Relaxed structures: PdCoO2 on ZnTe(001)

The contact is strained to fit the semiconductor's face, in one or more orientations, and the learned potential PET-MAD chose the terminations. DFT then relaxed each cell, with the semiconductor's middle held.

A periodic cell with two interfaces (Co51O103Pd34Te48Zn56), relaxed in r2SCAN:
292
Lattice="4.3237 8.6474 0 -8.6474 8.6474 0 -0.2892 4.4452 41.8594" pbc="T T T"
Zn -2.162 6.486 0.764
Zn 2.162 6.486 0.764
Zn -6.486 10.809 0.764
Zn -2.162 10.809 0.764
Zn 2.162 10.809 0.764
Zn -2.162 15.133 0.764
Te -2.162 4.324 2.293
Te -6.486 8.647 2.293
Te -2.162 8.647 2.293
Te 2.162 8.647 2.293
Te -6.486 12.971 2.293
Te -2.162 12.971 2.293
Zn 0 4.324 3.822
Zn -4.324 8.647 3.822
Zn 0 8.647 3.822
Zn -4.324 12.971 3.822
Zn 0 12.971 3.822
Zn -4.324 17.295 3.822
Te 0 2.162 5.35
Te -4.324 6.486 5.35
Te 0 6.486 5.35
Te -4.324 10.809 5.35
Te 0 10.809 5.35
Te -4.324 15.133 5.35
Zn -2.17 6.452 6.846
Zn 2.168 6.503 6.856
Zn -6.484 10.813 6.873
Zn -2.164 10.803 6.875
Zn 2.165 10.809 6.875
Zn -2.164 15.131 6.86
Te -2.127 4.327 8.424
Te -6.504 8.637 8.401
Te -2.227 8.599 8.355
Te 2.16 8.643 8.405
Te -6.435 12.999 8.385
Te -2.152 12.983 8.407
Zn -0.056 8.558 9.832
Zn 0.067 4.435 9.9
Zn -4.352 8.611 9.933
Zn 0.035 13.084 9.91
Zn -4.336 17.195 9.931
Zn -4.301 13.029 9.959
Te -0.412 10.776 11.202
Te 0.171 2.192 11.325
Te -4.441 10.813 11.433
Te -4.349 6.493 11.542
Te 0.149 6.528 11.517
Te -4.249 15.136 11.556
Zn -2.1 6.49 12.809
Zn -6.433 10.857 13.154
Zn -2.123 15.127 13.242
Zn 2.391 6.561 13.284
Zn 0.354 9.934 13.35
Zn -2.682 10.697 13.288
Zn -1.115 2.548 13.4
O -0.916 3.998 14.702
O 0.965 6.072 14.713
O -1.926 6.591 14.688
O -4.755 7.089 14.733
O 2.659 8.055 14.698
O -0.091 8.637 14.721
O -2.905 9.177 14.69
O -5.776 9.671 14.678
O -8.547 10.147 14.724
O 1.699 10.636 14.651
O -1.165 11.137 14.707
O -3.89 11.645 14.744
O -6.736 12.124 14.696
O 0.648 13.196 14.735
O -2.16 13.741 14.704
O -5.007 14.217 14.717
O -3.137 16.212 14.729
Co 0.378 3.036 15.746
Co -0.629 5.59 15.684
Co -3.454 6.102 15.705
Co 1.156 7.613 15.743
Co -1.66 8.153 15.699
Co -4.462 8.657 15.68
Co -7.248 9.144 15.716
Co 2.933 9.625 15.748
Co -5.458 11.179 15.745
Co 1.879 12.222 15.744
Co -0.878 12.729 15.703
Co -3.686 13.226 15.71
Co -6.478 13.707 15.742
Co -4.697 15.745 15.73
Co 0.117 10.171 15.814
Co -2.668 10.682 15.812
Co -1.9 15.26 15.799
O 0.616 4.604 16.702
O -2.152 5.122 16.69
O -0.4 7.135 16.685
O -3.19 7.683 16.675
O -5.968 8.192 16.713
O 1.397 9.176 16.739
O -1.386 9.669 16.747
O -4.203 10.192 16.728
O -6.998 10.703 16.714
O 3.169 11.194 16.719
O 0.359 11.741 16.733
O -2.415 12.264 16.724
O -5.196 12.728 16.717
O -0.618 14.258 16.725
O -3.452 14.768 16.73
O -6.232 15.266 16.721
O -4.448 17.304 16.716
Pd 0.62 4.592 18.702
Pd -2.16 5.102 18.697
Pd -0.391 7.129 18.697
Pd -3.185 7.659 18.689
Pd -5.978 8.164 18.709
Pd 1.396 9.167 18.733
Pd -1.389 9.673 18.738
Pd -4.2 10.189 18.72
Pd -7.002 10.698 18.71
Pd 3.173 11.193 18.715
Pd 0.373 11.72 18.73
Pd -2.419 12.235 18.72
Pd -5.21 12.725 18.712
Pd -0.626 14.254 18.716
Pd -3.446 14.764 18.719
Pd -6.236 15.266 18.715
Pd -4.456 17.304 18.715
O 0.63 4.583 20.707
O -2.169 5.091 20.704
O -0.384 7.13 20.706
O -3.184 7.638 20.702
O -5.982 8.142 20.711
O 1.395 9.161 20.731
O -1.401 9.67 20.731
O -4.198 10.179 20.719
O -7.003 10.687 20.711
O 3.169 11.192 20.719
O 0.378 11.699 20.729
O -2.416 12.209 20.724
O -5.217 12.72 20.715
O -0.639 14.247 20.716
O -3.436 14.754 20.719
O -6.234 15.265 20.717
O -4.458 17.298 20.717
Co -0.898 4.104 21.696
Co 0.884 6.138 21.697
Co -1.914 6.649 21.691
Co -4.711 7.157 21.696
Co 2.665 8.171 21.71
Co -0.133 8.68 21.713
Co -2.932 9.19 21.706
Co -5.73 9.699 21.697
Co 1.647 10.715 21.719
Co -1.149 11.224 21.718
Co -3.948 11.733 21.705
Co -6.748 12.243 21.697
Co 0.63 13.261 21.704
Co -2.166 13.768 21.705
Co -4.965 14.276 21.703
Co -3.185 16.311 21.7
Co -4.205 18.855 21.703
O -0.646 5.661 22.676
O -3.439 6.171 22.68
O 1.137 7.689 22.693
O -1.663 8.198 22.693
O -4.462 8.712 22.688
O 2.919 9.726 22.705
O 0.119 10.233 22.712
O -2.68 10.744 22.697
O -5.48 11.254 22.682
O -8.276 11.765 22.682
O 1.901 12.277 22.695
O -0.895 12.783 22.698
O -3.695 13.29 22.69
O -6.496 13.798 22.687
O -1.913 15.325 22.683
O -4.712 15.83 22.689
O -2.933 17.869 22.681
Pd -0.633 5.652 24.682
Pd -3.447 6.166 24.689
Pd 1.13 7.689 24.701
Pd -1.669 8.188 24.707
Pd -4.459 8.704 24.702
Pd 2.916 9.714 24.723
Pd 0.116 10.225 24.732
Pd -2.675 10.736 24.707
Pd -5.469 11.242 24.689
Pd -8.294 11.76 24.688
Pd 1.892 12.256 24.705
Pd -0.885 12.766 24.709
Pd -3.696 13.277 24.699
Pd -6.487 13.773 24.7
Pd -1.909 15.315 24.691
Pd -4.716 15.827 24.697
Pd -2.939 17.854 24.687
O -0.619 5.64 26.666
O -3.45 6.167 26.676
O 1.129 7.682 26.691
O -1.681 8.174 26.706
O -4.464 8.699 26.698
O 2.916 9.704 26.733
O 0.117 10.213 26.735
O -2.673 10.73 26.699
O -5.459 11.236 26.67
O -8.309 11.753 26.675
O 1.883 12.226 26.703
O -0.874 12.753 26.704
O -3.699 13.257 26.687
O -6.477 13.747 26.694
O -1.908 15.307 26.673
O -4.71 15.832 26.684
O -2.949 17.832 26.668
Co -2.181 5.16 27.603
Co -7.007 10.756 27.592
Co -3.455 14.821 27.648
Co 0.635 4.642 27.678
Co -0.385 7.187 27.658
Co -3.225 7.715 27.703
Co 1.399 9.202 27.716
Co -1.43 9.734 27.693
Co -4.206 10.251 27.685
Co 3.178 11.264 27.709
Co 0.366 11.778 27.729
Co -2.419 12.293 27.667
Co -5.213 12.785 27.709
Co -0.639 14.326 27.672
Co -6.213 15.332 27.662
Co -1.677 16.867 27.664
Co -4.464 17.364 27.72
O -4.968 14.347 28.639
O -0.92 4.2 28.671
O 0.923 6.205 28.655
O -1.936 6.719 28.698
O -0.192 8.717 28.733
O -2.942 9.271 28.688
O -5.774 9.805 28.659
O 1.652 10.764 28.731
O -1.21 11.285 28.727
O -3.895 11.77 28.719
O -6.755 12.259 28.66
O 0.666 13.355 28.669
O -2.168 13.883 28.661
O -0.473 15.862 28.712
O -3.16 16.335 28.675
O -5.986 16.86 28.674
O -4.159 18.944 28.71
Zn -1.885 5.177 30.141
Zn -2.078 15.393 30.139
Zn -6.919 10.775 30.154
Zn -2.584 11.279 30.228
Zn -1.225 7.941 30.267
Zn -7.285 14.943 30.549
Zn 1.787 10.521 30.592
O -0.562 6.313 31.1
Te -6.729 12.824 31.945
Te -2.504 13.336 31.863
Te -2.445 17.407 31.876
Te 1.936 8.463 32.033
Te -2.427 9.285 32.028
Te 1.711 12.558 32.203
Zn -0.366 5.237 32.779
Zn -4.671 8.847 33.427
Zn -0.243 8.91 33.522
Zn -4.607 13.121 33.454
Zn -0.512 13.137 33.51
Zn -4.524 17.475 33.566
Te -0.315 6.679 34.966
Te -4.6 10.966 35.009
Te -4.612 15.249 35.007
Te -0.282 15.32 34.962
Te -4.601 19.64 35.006
Te -0.3 11.014 35.076
Zn -2.451 6.607 36.509
Zn -6.775 10.931 36.509
Zn -2.451 10.931 36.509
Zn 1.873 10.931 36.509
Zn -6.775 15.255 36.509
Zn -2.451 15.255 36.509
Te -2.451 8.769 38.038
Te 1.873 8.769 38.038
Te -6.775 13.093 38.038
Te -2.451 13.093 38.038
Te 1.873 13.093 38.038
Te -2.451 17.416 38.038
Zn -0.289 4.445 39.566
Zn -4.613 8.769 39.566
Zn -0.289 8.769 39.566
Zn -4.613 13.093 39.566
Zn -0.289 13.093 39.566
Zn -4.613 17.416 39.566
Te -0.289 6.607 41.095
Te -4.613 10.931 41.095
Te -0.289 10.931 41.095
Te -4.613 15.255 41.095
Te -0.289 15.255 41.095
Te -4.613 19.578 41.095

A periodic cell with two interfaces (Co48O97Pd32Te48Zn55), relaxed in r2SCAN:
280
Lattice="4.3237 8.6474 0 -8.6474 8.6474 0 -4.6463 3.3874 41.4346" pbc="T T T"
Zn -2.162 2.162 0.764
Zn -6.486 6.486 0.764
Zn -2.162 6.486 0.764
Zn 2.162 6.486 0.764
Zn -6.486 10.809 0.764
Zn -2.162 10.809 0.764
Te -2.162 4.324 2.293
Te -6.486 8.647 2.293
Te -2.162 8.647 2.293
Te 2.162 8.647 2.293
Te -6.486 12.971 2.293
Te -2.162 12.971 2.293
Zn -4.324 4.324 3.822
Zn 0 4.324 3.822
Zn -8.647 8.647 3.822
Zn -4.324 8.647 3.822
Zn 0 8.647 3.822
Zn -4.324 12.971 3.822
Te 0 2.162 5.35
Te -4.324 6.486 5.35
Te 0 6.486 5.35
Te -4.324 10.809 5.35
Te 0 10.809 5.35
Te -4.324 15.133 5.35
Zn -2.156 2.163 6.886
Zn -6.487 6.489 6.886
Zn -2.164 6.491 6.896
Zn 2.156 6.492 6.883
Zn -6.488 10.807 6.884
Zn -2.157 10.788 6.879
Te -2.159 4.32 8.4
Te -6.521 8.65 8.395
Te 2.14 8.649 8.403
Te -2.131 8.651 8.425
Te -6.474 12.978 8.376
Te -2.178 12.951 8.362
Zn -4.357 4.233 9.886
Zn 0.028 4.346 9.911
Zn -4.335 8.728 9.884
Zn -4.319 12.966 9.93
Zn -8.695 8.576 9.957
Zn 0.029 8.687 10.012
Te -4.219 6.48 11.307
Te -8.834 10.819 11.401
Te -4.57 10.815 11.441
Te 0.222 6.464 11.492
Te -4.088 15.085 11.457
Te -0.174 10.854 11.556
Zn -2.036 6.508 12.713
Zn -2.303 2.57 12.994
Zn -2.49 10.888 13.012
Zn -6.169 14.787 13.01
Zn -6.887 10.649 13.108
Zn -6.035 6.482 13.162
O -2.182 4.062 14.472
O -2.407 6.821 14.539
O -5.19 7.864 14.546
O -2.678 9.571 14.535
O -2.931 12.197 14.543
O -5.724 13.373 14.509
O -4.918 5.226 14.554
O 0.3 5.744 14.598
O 0.004 8.447 14.606
O -7.775 9.037 14.585
O 2.392 10.093 14.562
O -5.496 10.612 14.577
O -0.293 11.135 14.637
O -8.045 11.674 14.6
O -3.15 14.947 14.576
O -5.975 15.993 14.556
Co -1.138 2.861 15.542
Co -3.855 3.94 15.514
Co -1.382 5.548 15.51
Co -4.125 6.642 15.523
Co 1.005 7.194 15.544
Co -1.653 8.278 15.514
Co -4.397 9.347 15.496
Co -4.661 12.063 15.491
Co -7.349 13.147 15.544
Co -4.922 14.762 15.537
Co -5.179 17.467 15.497
Co -6.805 7.747 15.57
Co 0.731 9.88 15.554
Co -7.086 10.436 15.64
Co -1.939 10.97 15.599
Co -2.204 13.661 15.559
O -2.814 2.706 16.483
O -0.378 4.3 16.481
O -3.072 5.388 16.453
O -5.776 6.461 16.503
O -0.674 6.993 16.477
O -3.362 8.102 16.45
O -6.025 9.166 16.518
O -0.926 9.689 16.515
O -8.79 10.244 16.504
O -3.672 10.794 16.468
O -6.294 11.908 16.505
O -1.175 12.416 16.515
O -3.896 13.485 16.465
O -6.574 14.587 16.491
O -4.174 16.212 16.476
O -6.842 17.282 16.48
Pd -3.095 5.392 18.449
Pd -2.834 2.697 18.468
Pd -5.79 6.462 18.481
Pd -0.681 7 18.465
Pd -3.376 8.097 18.451
Pd -6.049 9.166 18.492
Pd -0.939 9.697 18.49
Pd -8.797 10.244 18.483
Pd -3.671 10.791 18.465
Pd -6.318 11.888 18.481
Pd -1.196 12.41 18.489
Pd -9.042 12.95 18.466
Pd -3.908 13.488 18.461
Pd -6.595 14.581 18.47
Pd -4.186 16.203 18.467
Pd -6.871 17.281 18.465
O -2.848 2.681 20.473
O -3.114 5.389 20.463
O -5.813 6.467 20.48
O -0.683 7.01 20.47
O -3.382 8.091 20.467
O -6.084 9.17 20.487
O -0.954 9.71 20.488
O -8.789 10.247 20.48
O -3.653 10.79 20.477
O -6.353 11.867 20.48
O -1.222 12.409 20.487
O -9.056 12.951 20.467
O -3.917 13.49 20.47
O -6.623 14.575 20.471
O -4.191 16.195 20.472
O -6.899 17.275 20.473
Co -2.088 4.127 21.418
Co -4.787 5.207 21.429
Co -2.357 6.83 21.422
Co -5.056 7.91 21.431
Co 0.075 8.449 21.43
Co -7.76 8.989 21.432
Co -2.627 9.53 21.434
Co -10.465 10.069 21.426
Co -5.327 10.611 21.438
Co -0.195 11.151 21.437
Co -8.031 11.691 21.424
Co -2.896 12.232 21.435
Co -5.596 13.313 21.424
Co -8.3 14.396 21.418
Co -3.164 14.934 21.426
Co -5.869 16.016 21.425
O -3.757 3.95 22.381
O -1.328 5.568 22.37
O -4.027 6.65 22.379
O -6.732 7.729 22.383
O -1.6 8.27 22.392
O -9.437 8.81 22.384
O -4.298 9.351 22.39
O 0.835 9.89 22.383
O -7.006 10.433 22.386
O -1.872 10.972 22.397
O -9.71 11.516 22.37
O -4.571 12.057 22.39
O -7.272 13.138 22.366
O -2.137 13.676 22.386
O -4.838 14.756 22.374
O -7.544 15.835 22.378
Pd -3.779 3.943 24.38
Pd -1.343 5.579 24.362
Pd -4.044 6.653 24.376
Pd -6.752 7.722 24.378
Pd -1.604 8.263 24.399
Pd -9.439 8.801 24.384
Pd -4.298 9.357 24.391
Pd 0.818 9.891 24.377
Pd -7.032 10.436 24.383
Pd -1.895 10.976 24.399
Pd -9.732 11.504 24.359
Pd -4.601 12.047 24.394
Pd -7.278 13.127 24.352
Pd -2.144 13.666 24.385
Pd -4.847 14.763 24.366
Pd -7.586 15.833 24.375
O -9.75 11.494 26.345
O -7.29 13.114 26.334
O -3.797 3.939 26.38
O -1.352 5.595 26.36
O -4.056 6.647 26.373
O -6.771 7.718 26.369
O -1.617 8.25 26.41
O -9.452 8.786 26.388
O -4.311 9.366 26.39
O 0.802 9.888 26.37
O -7.053 10.442 26.379
O -1.913 10.982 26.404
O -4.626 12.038 26.404
O -2.153 13.658 26.38
O -4.861 14.769 26.355
O -7.616 15.825 26.376
Co -8.975 12.949 27.226
Co -6.537 14.568 27.244
Co -3.012 5.383 27.277
Co -5.728 6.487 27.319
Co -3.329 8.082 27.345
Co -6.002 9.162 27.292
Co -0.856 9.713 27.329
Co -8.721 10.241 27.328
Co -11.418 11.328 27.316
Co -3.841 13.496 27.306
Co -6.822 17.254 27.308
Co -3.589 10.808 27.369
Co -6.292 11.874 27.351
Co -1.145 12.401 27.358
Co -9.256 15.651 27.387
Co -4.121 16.189 27.357
O -2.332 6.787 28.319
O -4.988 7.919 28.28
O -7.656 9.037 28.317
O -2.551 9.544 28.327
O -10.44 10.057 28.311
O -0.093 11.106 28.32
O -8.008 11.698 28.29
O -2.809 12.294 28.327
O -10.589 12.787 28.294
O -5.539 13.363 28.301
O -3.066 14.898 28.298
O -5.815 15.965 28.286
O -8.462 17.153 28.341
O -4.748 5.254 28.416
O -5.325 10.576 28.354
O -8.207 14.327 28.373
Zn -8.972 12.689 29.686
Zn -6.424 14.49 29.744
Zn -7.501 18.378 29.711
Zn -3.337 5.849 29.786
Zn -6.543 9.79 29.824
Zn -2.315 13.849 29.755
Zn -2.53 9.756 30.187
Te -3.202 3.45 31.108
Te -6.598 12.065 31.336
O -9.867 12.337 31.336
Te -6.72 7.608 31.363
Te -6.81 16.44 31.452
Te -2.544 7.603 31.604
Te -2.406 11.958 31.559
Zn -8.718 12.037 32.932
Zn -4.546 16.421 32.91
Zn -8.905 16.249 33.021
Zn -4.748 7.745 33.058
Zn -4.631 12.082 33.103
Zn -0.337 12.016 33.282
Te -8.964 9.907 34.48
Te -8.963 14.13 34.543
Te -4.638 14.273 34.523
Te -4.655 5.59 34.606
Te -4.652 9.898 34.564
Te -8.97 18.425 34.575
Zn -6.808 9.873 36.084
Zn -2.484 9.873 36.084
Zn -11.132 14.197 36.084
Zn -6.808 14.197 36.084
Zn -2.485 14.197 36.084
Zn -6.808 18.52 36.084
Te -6.808 7.711 37.613
Te -2.484 7.711 37.613
Te -11.132 12.035 37.613
Te -6.808 12.035 37.613
Te -2.484 12.035 37.613
Te -6.808 16.358 37.613
Zn -4.646 7.711 39.142
Zn -8.97 12.035 39.142
Zn -4.646 12.035 39.142
Zn -0.323 12.035 39.142
Zn -8.97 16.358 39.142
Zn -4.646 16.358 39.142
Te -4.646 5.549 40.67
Te -8.97 9.873 40.67
Te -4.646 9.873 40.67
Te -8.97 14.197 40.67
Te -4.646 14.197 40.67
Te -8.97 18.52 40.67
